Relaxed point defects in Zr2Tb4N5 (P-3m1)

Each is one defect in a periodic cell, named by the atoms that it adds and removes. Nearby atoms may have rearranged, and its site needn't be the most stable one. Unless it was free, the lattice is the bulk crystal's, which may come from another functional.

O in place of one N atom (N44OTb36Zr18, net moment 7.8 μB), relaxed in r2SCAN:
99
Lattice="-10.2345 0 0 5.1173 -8.8634 0 0 0 16.7255" pbc="T T T"
O -5.114 -8.862 0
N -1.722 -8.862 0.001
N 1.727 -8.862 0.001
N -6.811 -5.923 0.001
N -3.418 -5.923 0.001
N 0.002 -5.908 0.001
N -5.115 -2.953 0
N -8.535 -2.937 0.001
N -1.694 -2.937 0.001
Tb -1.702 -6.892 1.432
Tb 1.707 -6.892 1.433
Tb -6.821 -3.938 1.432
Tb -3.409 -3.938 1.431
Tb 0.002 -3.939 1.433
Tb -5.114 -0.984 1.431
Tb -5.115 -6.867 1.456
Tb -8.503 -0.997 1.456
Tb -1.726 -0.997 1.456
N -3.418 -7.883 2.869
N 0.002 -7.878 2.884
N 3.424 -7.883 2.869
N -5.114 -4.937 2.864
N -1.704 -4.923 2.884
N 1.709 -4.922 2.884
N -6.832 -1.961 2.864
N -3.397 -1.961 2.865
N 0.003 -1.957 2.869
Tb -5.115 -8.862 4.269
Tb -1.699 -8.861 4.274
Tb 1.705 -8.861 4.275
Tb -6.824 -5.905 4.275
Tb -3.406 -5.905 4.274
Tb 0.003 -5.907 4.27
Tb -8.526 -2.957 4.275
Tb -5.115 -2.953 4.273
Tb -1.704 -2.957 4.275
N -5.114 -6.895 5.839
N -1.708 -6.895 5.836
N 1.71 -6.894 5.835
N -6.82 -3.937 5.823
N -3.41 -3.939 5.824
N 0.002 -3.935 5.835
N -8.528 -0.981 5.839
N -5.116 -0.984 5.824
N -1.701 -0.982 5.838
Zr -3.408 -7.876 6.959
Zr 0.003 -7.877 6.962
Zr 3.411 -7.876 6.96
Zr -5.115 -4.919 6.956
Zr -1.703 -4.922 6.962
Zr 1.708 -4.923 6.963
Zr -6.817 -1.97 6.956
Zr -3.412 -1.97 6.956
Zr 0.002 -1.971 6.96
Zr -5.115 -6.89 9.768
Zr -1.699 -6.89 9.771
Zr 1.705 -6.891 9.771
Zr -6.82 -3.938 9.765
Zr -3.409 -3.937 9.765
Zr 0.002 -3.941 9.771
Zr -8.524 -0.985 9.768
Zr -5.114 -0.983 9.765
Zr -1.706 -0.985 9.768
N -3.411 -7.878 10.889
N 0.001 -7.876 10.904
N 3.417 -7.877 10.89
N -5.115 -4.927 10.892
N -1.703 -4.924 10.905
N 1.708 -4.923 10.904
N -6.825 -1.966 10.892
N -3.407 -1.967 10.893
N 0.003 -1.965 10.89
Tb -5.115 -8.862 12.459
Tb -6.821 -5.904 12.453
Tb -3.408 -5.903 12.453
Tb 0.003 -5.907 12.455
Tb -8.523 -2.956 12.453
Tb -5.114 -2.953 12.456
Tb -1.706 -2.955 12.452
Tb -6.816 0 12.453
Tb -3.413 0 12.452
N -6.821 -3.938 13.843
N -3.408 -3.938 13.844
N -5.115 -0.982 13.843
N -5.115 -6.903 13.858
N -1.715 -6.899 13.864
N 1.721 -6.899 13.863
N 0.003 -3.924 13.863
N -8.535 -0.978 13.858
N -1.694 -0.978 13.858
Tb -3.386 -7.864 15.271
Tb 0.003 -7.877 15.296
Tb 3.392 -7.865 15.271
Tb -5.115 -4.922 15.295
Tb -1.703 -4.922 15.296
Tb 1.708 -4.923 15.297
Tb -6.82 -1.969 15.295
Tb -3.409 -1.968 15.295
Tb 0.003 -1.995 15.271
